Relaxed surfaces of SnBe7Zn24Te32 (P-43m)

Miller indices refer to the conventional cell with roughly a = 12.0 Å. A slab's termination, or an adsorbate's site, needn't be the most stable one. Unless it was free, the lattice is the bulk crystal's, which may come from another functional.

A (110) slab (14 Be, 2 Sn, 64 Te and 48 Zn atoms), relaxed in r2SCAN with the first 62 atoms held:
128
Lattice="12.0931 0 0 0 17.1023 0 0 0 29.3935" pbc="T T F"
Zn 6.046 0 11.411
Te 10.642 2.229 11.41
Te 4.64 2.252 11.381
Be 0 4.276 11.416
Be 6.047 4.276 11.416
Te 10.642 6.323 11.421
Zn 6.046 8.551 11.42
Te 10.642 10.78 11.421
Be 0 12.827 11.416
Be 6.047 12.827 11.416
Te 4.64 14.85 11.381
Te 10.642 14.874 11.41
Te 4.64 6.299 11.45
Zn 12.076 8.551 11.535
Te 4.64 10.803 11.45
Te 1.74 0 13.231
Te 7.453 4.31 13.439
Te 7.453 12.792 13.439
Zn 3.108 2.209 13.506
Zn 8.986 2.185 13.482
Te 1.451 4.281 13.463
Te 1.451 12.822 13.463
Zn 3.108 14.893 13.506
Zn 8.986 14.917 13.482
Te 7.49 0 13.639
Zn 3.027 6.416 13.555
Zn 9.066 6.415 13.556
Te 7.493 8.551 13.646
Zn 3.027 10.686 13.555
Zn 9.066 10.687 13.556
Te 1.456 8.551 13.702
Sn 0 0 15.691
Be 6.047 0 15.691
Te 4.603 2.052 15.691
Te 10.353 2.46 15.691
Zn 6.047 4.28 15.691
Zn 0.017 4.395 15.691
Te 4.6 6.506 15.691
Te 10.637 6.562 15.691
Be 0 8.551 15.691
Be 6.047 8.551 15.691
Te 10.637 10.54 15.691
Te 4.6 10.597 15.691
Zn 0.017 12.708 15.691
Zn 6.047 12.822 15.691
Te 10.353 14.642 15.691
Te 4.603 15.05 15.691
Te 7.49 0 17.743
Te 1.456 8.551 17.68
Te 7.493 8.551 17.737
Zn 3.027 6.416 17.827
Zn 9.066 6.415 17.826
Zn 3.027 10.686 17.827
Zn 9.066 10.687 17.826
Zn 3.108 2.209 17.876
Zn 8.986 2.185 17.901
Te 1.451 4.281 17.92
Te 7.453 4.31 17.943
Te 1.451 12.822 17.92
Te 7.453 12.792 17.943
Zn 3.108 14.893 17.876
Zn 8.986 14.917 17.901
Sn 0.325 8.551 6.724
Te 10.449 6.363 6.947
Te 10.449 10.739 6.947
Te 4.542 2.021 7.016
Te 10.53 1.989 6.997
Te 4.542 15.082 7.016
Te 10.53 15.113 6.997
Te 4.516 6.539 7.053
Te 4.516 10.563 7.053
Be 5.648 0 7.742
Be 11.669 0 7.68
Zn 11.662 4.204 7.67
Zn 5.63 4.277 7.704
Zn 5.63 12.825 7.704
Zn 11.662 12.898 7.67
Be 5.645 8.551 7.761
Te 1.479 0 9.111
Te 7.528 0 9.236
Zn 3.062 2.149 9.205
Zn 9.105 2.146 9.215
Zn 9.139 6.418 9.217
Te 7.543 8.551 9.235
Zn 9.139 10.685 9.217
Zn 3.062 14.953 9.205
Zn 9.105 14.956 9.215
Zn 3.104 6.423 9.284
Zn 3.104 10.68 9.284
Te 1.483 4.285 9.419
Te 7.547 4.288 9.437
Te 1.538 8.551 9.408
Te 1.483 12.818 9.419
Te 7.547 12.815 9.437
Zn 12.085 0 11.296
Te 1.72 0 18.189
Te 10.692 2.203 19.943
Te 10.696 6.328 19.908
Te 10.696 10.775 19.908
Te 10.692 14.9 19.943
Zn 6.121 0 20.047
Te 4.684 2.261 19.997
Be 0.002 4.266 19.97
Be 6.057 4.322 20.022
Te 4.617 6.349 19.952
Zn 0.09 8.551 19.977
Zn 6.119 8.551 20.034
Te 4.617 10.753 19.952
Be 0.002 12.836 19.97
Be 6.057 12.78 20.022
Te 4.684 14.841 19.997
Zn 0.091 0 20.284
Zn 8.656 2.186 21.535
Zn 2.576 6.383 21.529
Zn 8.689 6.39 21.523
Zn 2.576 10.719 21.529
Zn 8.689 10.712 21.523
Zn 8.656 14.917 21.535
Zn 2.627 2.149 21.573
Zn 2.627 14.954 21.573
Te 1.227 4.261 22.083
Te 7.316 4.304 22.121
Te 1.227 12.841 22.083
Te 7.316 12.798 22.121
Te 7.516 0 22.282
Te 1.403 8.551 22.262
Te 7.518 8.551 22.266
Te 1.524 0 22.495

A (110) slab (14 Be, 2 Sn, 64 Te and 48 Zn atoms), relaxed in r2SCAN with the first 64 atoms held:
128
Lattice="12.0931 0 0 0 17.1023 0 0 0 29.6862" pbc="T T F"
Sn 0 0 11.535
Be 6.047 0 11.535
Te 4.603 2.052 11.535
Te 10.353 2.46 11.535
Zn 6.047 4.28 11.535
Zn 0.017 4.395 11.535
Te 4.6 6.506 11.535
Te 10.637 6.562 11.535
Be 0 8.551 11.535
Be 6.047 8.551 11.535
Te 10.637 10.54 11.535
Te 4.6 10.597 11.535
Zn 0.017 12.708 11.535
Zn 6.047 12.822 11.535
Te 10.353 14.642 11.535
Te 4.603 15.05 11.535
Te 1.456 8.551 13.524
Te 7.49 0 13.587
Te 7.493 8.551 13.58
Zn 3.108 2.209 13.72
Zn 8.986 2.185 13.744
Zn 3.027 6.416 13.671
Zn 9.066 6.415 13.67
Zn 3.027 10.686 13.671
Zn 9.066 10.687 13.67
Zn 3.108 14.893 13.72
Zn 8.986 14.917 13.744
Te 1.451 4.281 13.763
Te 7.453 4.31 13.787
Te 1.451 12.822 13.763
Te 7.453 12.792 13.787
Te 1.74 0 13.995
Zn 12.076 8.551 15.691
Zn 6.046 0 15.815
Te 10.642 2.229 15.815
Te 4.64 2.252 15.845
Be 0 4.276 15.81
Be 6.047 4.276 15.81
Te 4.64 6.299 15.775
Te 10.642 6.323 15.805
Zn 6.046 8.551 15.805
Te 4.64 10.803 15.775
Te 10.642 10.78 15.805
Be 0 12.827 15.81
Be 6.047 12.827 15.81
Te 4.64 14.85 15.845
Te 10.642 14.874 15.815
Zn 12.076 0 15.929
Te 1.74 8.551 17.626
Te 7.453 4.241 17.834
Te 7.453 12.862 17.834
Zn 3.027 2.135 17.95
Te 1.451 4.27 17.857
Zn 3.108 6.342 17.901
Zn 8.986 6.366 17.876
Zn 8.986 10.736 17.876
Zn 3.108 10.761 17.901
Te 1.451 12.832 17.857
Zn 3.027 14.967 17.95
Te 7.493 0 18.04
Zn 9.066 2.136 17.951
Te 7.49 8.551 18.034
Zn 9.066 14.966 17.951
Te 1.456 0 18.097
Te 4.65 2.309 7.023
Te 4.65 14.793 7.023
Te 10.558 2.275 7.15
Te 4.472 6.324 7.097
Te 4.472 10.778 7.097
Te 10.558 14.828 7.15
Te 10.58 6.287 7.153
Te 10.58 10.815 7.153
Zn 5.66 0 7.742
Zn 11.691 0 7.684
Be 5.652 4.347 7.774
Zn 5.596 8.551 7.793
Zn 11.672 8.551 7.811
Be 5.652 12.755 7.774
Be 11.701 4.276 7.876
Be 11.701 12.827 7.876
Te 1.807 0 8.983
Zn 3.209 2.204 9.231
Zn 3.209 14.899 9.231
Zn 9.006 2.201 9.27
Te 7.464 4.342 9.316
Zn 3.071 6.424 9.335
Zn 9.111 6.432 9.34
Zn 3.071 10.678 9.335
Zn 9.111 10.67 9.34
Te 7.464 12.761 9.316
Zn 9.006 14.901 9.27
Te 1.505 4.264 9.355
Te 1.505 12.838 9.355
Te 7.531 0 9.546
Te 1.489 8.551 9.543
Te 7.515 8.551 9.533
Te 10.591 6.359 20.012
Te 10.591 10.743 20.012
Be 0.017 0 20.145
Be 6.033 0 20.094
Te 10.691 2.049 20.063
Te 4.613 2.053 20.066
Zn 6.072 4.289 20.142
Te 4.598 6.515 20.057
Be 6.029 8.551 20.068
Te 4.598 10.588 20.057
Zn 6.072 12.813 20.142
Te 4.613 15.049 20.066
Te 10.691 15.053 20.063
Zn 0.117 4.24 20.171
Zn 0.117 12.862 20.171
Sn 0.457 8.551 20.353
Zn 8.64 2.106 21.632
Zn 8.584 6.435 21.643
Zn 8.584 10.667 21.643
Zn 8.64 14.996 21.632
Zn 2.58 2.138 21.682
Zn 2.58 14.964 21.682
Zn 2.923 6.569 22.091
Zn 2.923 10.533 22.091
Te 7.274 0 22.199
Te 7.246 8.551 22.201
Te 1.241 0 22.263
Te 7.449 4.258 22.388
Te 1.495 4.374 22.386
Te 1.495 12.728 22.386
Te 7.449 12.844 22.388
Te 2.524 8.551 23.602
